Relaxed structures: Sc2SiS

Films of Sc2SiS with (11-20) faces were cut to different thicknesses. Each has the bulk's composition, and bare surfaces. Indices refer to the conventional cell of the ordered crystal (R-3m). On the cubic axes of the simpler crystal in which Si and S aren't told apart, (11-20) is of the type {110}. The in-plane lattice was held at the bulk's, and all atoms relaxed.

Sc2SiS (R-3m), relaxed in r2SCAN:
{"group": "R-3m", "cell": {"a": 3.747, "c": 18.951}, "sites": [["S", "3b", 0, 0, 0.5], ["Sc", "6c", 0, 0, 0.2502], ["Si", "3a", 0, 0, 0]]}

Sc2SiS (R-3m), relaxed in r2SCAN+rVV10:
{"group": "R-3m", "cell": {"a": 3.733, "c": 18.91}, "sites": [["S", "3b", 0, 0, 0.5], ["Sc", "6c", 0, 0, 0.2499], ["Si", "3a", 0, 0, 0]]}

The (11-20) surface of Sc2SiS (R-3m), 3.7 Å film, relaxed in r2SCAN:
8
Lattice="6.6771 -0.0252 0 -2.0796 6.1479 0 0 0 14.8377" pbc="T T F"
Si -1.04 3.074 6.204
S 3.339 -0.013 6.55
Sc 1.094 1.45 6.817
Sc 3.503 4.673 6.817
Sc 4.543 1.599 8.02
Sc 0.055 4.524 8.02
S 2.299 3.061 8.288
Si 0 0 8.633

The (11-20) surface of Sc2SiS (R-3m), 3.7 Å film, relaxed in PBEsol:
8
Lattice="6.6227 0.0001 0 -2.0398 6.0303 0 0 0 14.8377" pbc="T T F"
Si -1.02 3.015 6.194
S 3.311 0 6.577
Sc 1.1 1.401 6.8
Sc 3.483 4.629 6.8
Sc 4.503 1.614 8.037
Sc 0.08 4.416 8.037
S 2.291 3.015 8.261
Si 0 0 8.644

The (11-20) surface of Sc2SiS (R-3m), 3.7 Å film, relaxed in r2SCAN+rVV10:
8
Lattice="6.6616 -0.0221 0 -2.072 6.1254 0 0 0 14.8377" pbc="T T F"
Si -1.036 3.063 6.199
S 3.331 -0.011 6.551
Sc 1.095 1.44 6.813
Sc 3.495 4.663 6.813
Sc 4.531 1.601 8.025
Sc 0.059 4.503 8.025
S 2.295 3.052 8.286
Si 0 0 8.639

The (11-20) surface of Sc2SiS (R-3m), 5.5 Å film, relaxed in r2SCAN:
12
Lattice="6.6771 -0.0252 0 -2.0796 6.1479 0 0 0 16.6755" pbc="T T F"
Si -1.04 3.074 6.23
S 3.339 -0.013 6.527
Sc 1.177 1.5 6.601
Sc 3.421 4.623 6.601
Si 0 0 8.338
Sc 4.493 1.536 8.338
S 2.299 3.061 8.338
Sc 0.104 4.587 8.338
S 3.339 -0.013 10.149
Sc 1.177 1.5 10.074
Sc 3.421 4.623 10.074
Si -1.04 3.074 10.446

The (11-20) surface of Sc2SiS (R-3m), 5.5 Å film, relaxed in PBEsol:
12
Lattice="6.6227 0.0001 0 -2.0398 6.0303 0 0 0 16.6755" pbc="T T F"
Si -1.02 3.015 6.267
S 3.311 0 6.529
Sc 1.207 1.475 6.621
Sc 3.376 4.555 6.621
Si 0 0 8.338
Sc 4.436 1.518 8.338
S 2.291 3.015 8.338
Sc 0.146 4.513 8.338
S 3.311 0 10.147
Sc 1.207 1.475 10.054
Sc 3.376 4.555 10.054
Si -1.02 3.015 10.409

The (11-20) surface of Sc2SiS (R-3m), 5.5 Å film, relaxed in r2SCAN+rVV10:
12
Lattice="6.6616 -0.0221 0 -2.072 6.1254 0 0 0 16.6755" pbc="T T F"
Si -1.036 3.063 6.225
S 3.331 -0.011 6.53
Sc 1.179 1.493 6.598
Sc 3.41 4.611 6.598
Si 0 0 8.338
Sc 4.484 1.537 8.338
S 2.295 3.052 8.338
Sc 0.106 4.566 8.338
S 3.331 -0.011 10.145
Sc 1.179 1.493 10.078
Sc 3.41 4.611 10.078
Si -1.036 3.063 10.451

The (11-20) surface of Sc2SiS (R-3m), 7.4 Å film, relaxed in r2SCAN:
16
Lattice="6.6771 -0.0252 0 -2.0796 6.1479 0 0 0 18.5132" pbc="T T F"
Si -1.04 3.074 6.242
S 3.339 -0.013 6.471
Sc 1.136 1.494 6.676
Sc 3.462 4.629 6.676
Sc 4.495 1.531 8.152
Sc 0.102 4.592 8.152
S 2.299 3.061 8.325
Si 0 0 8.394
Si -1.04 3.074 10.119
S 3.339 -0.013 10.188
Sc 1.142 1.518 10.361
Sc 3.455 4.605 10.361
Sc 4.501 1.555 11.837
Sc 0.096 4.568 11.837
S 2.299 3.061 12.042
Si 0 0 12.271

The (11-20) surface of Sc2SiS (R-3m), 7.4 Å film, relaxed in PBEsol:
16
Lattice="6.6227 0.0001 0 -2.0398 6.0303 0 0 0 18.5132" pbc="T T F"
Si -1.02 3.015 6.328
S 3.311 0 6.465
Sc 1.159 1.458 6.725
Sc 3.424 4.572 6.725
Sc 4.417 1.489 8.194
Sc 0.166 4.542 8.194
Si 0 0 8.444
S 2.291 3.015 8.361
Si -1.02 3.015 10.069
S 3.311 0 10.152
Sc 1.186 1.527 10.319
Sc 3.397 4.504 10.319
Sc 4.444 1.557 11.788
Sc 0.139 4.473 11.788
S 2.291 3.015 12.048
Si 0 0 12.185

The (11-20) surface of Sc2SiS (R-3m), 7.4 Å film, relaxed in r2SCAN+rVV10:
16
Lattice="6.6616 -0.0221 0 -2.072 6.1254 0 0 0 18.5132" pbc="T T F"
Si -1.036 3.063 6.243
S 3.331 -0.011 6.474
Sc 1.14 1.487 6.675
Sc 3.45 4.616 6.675
Sc 4.482 1.527 8.159
Sc 0.107 4.576 8.159
S 2.295 3.052 8.334
Si 0 0 8.395
Si -1.036 3.063 10.118
S 3.331 -0.011 10.18
Sc 1.143 1.513 10.354
Sc 3.446 4.59 10.354
Sc 4.486 1.553 11.838
Sc 0.104 4.55 11.838
S 2.295 3.052 12.04
Si 0 0 12.27

The (11-20) surface of Sc2SiS (R-3m), 9.2 Å film, relaxed in r2SCAN:
20
Lattice="6.6771 -0.0252 0 -2.0796 6.1479 0 0 0 20.3509" pbc="T T F"
Si -1.04 3.074 6.206
S 3.339 -0.013 6.471
Sc 1.157 1.483 6.623
Sc 3.441 4.64 6.623
Sc 4.491 1.528 8.23
Sc 0.106 4.595 8.23
S 2.299 3.061 8.293
Si 0 0 8.354
S 3.339 -0.013 10.175
Sc 1.17 1.562 10.175
Si -1.04 3.074 10.175
Sc 3.428 4.561 10.175
Si 0 0 11.997
Sc 4.491 1.528 12.121
S 2.299 3.061 12.058
Sc 0.106 4.595 12.121
Sc 1.157 1.483 13.728
Sc 3.441 4.64 13.728
S 3.339 -0.013 13.88
Si -1.04 3.074 14.144

The (11-20) surface of Sc2SiS (R-3m), 9.2 Å film, relaxed in PBEsol:
20
Lattice="6.6227 0.0001 0 -2.0398 6.0303 0 0 0 20.3509" pbc="T T F"
Si -1.02 3.015 6.315
S 3.311 0 6.502
Sc 1.167 1.442 6.704
Sc 3.416 4.588 6.704
Sc 4.421 1.493 8.281
S 2.291 3.015 8.319
Sc 0.162 4.538 8.281
Si 0 0 8.438
S 3.311 0 10.175
Sc 1.224 1.568 10.175
Si -1.02 3.015 10.175
Sc 3.359 4.463 10.175
Si 0 0 11.913
S 2.291 3.015 12.032
Sc 4.421 1.493 12.069
Sc 0.162 4.538 12.069
Sc 1.167 1.442 13.647
Sc 3.416 4.588 13.647
S 3.311 0 13.849
Si -1.02 3.015 14.036

The (11-20) surface of Sc2SiS (R-3m), 9.2 Å film, relaxed in r2SCAN+rVV10:
20
Lattice="6.6616 -0.0221 0 -2.072 6.1254 0 0 0 20.3509" pbc="T T F"
Si -1.036 3.063 6.205
S 3.331 -0.011 6.477
Sc 1.159 1.475 6.624
Sc 3.43 4.628 6.624
Sc 4.479 1.526 8.237
Sc 0.111 4.577 8.237
S 2.295 3.052 8.298
Si 0 0 8.359
S 3.331 -0.011 10.175
Sc 1.172 1.558 10.175
Si -1.036 3.063 10.175
Sc 3.417 4.545 10.175
Si 0 0 11.992
Sc 4.479 1.526 12.114
S 2.295 3.052 12.053
Sc 0.111 4.577 12.114
Sc 1.159 1.475 13.727
Sc 3.43 4.628 13.727
S 3.331 -0.011 13.874
Si -1.036 3.063 14.145
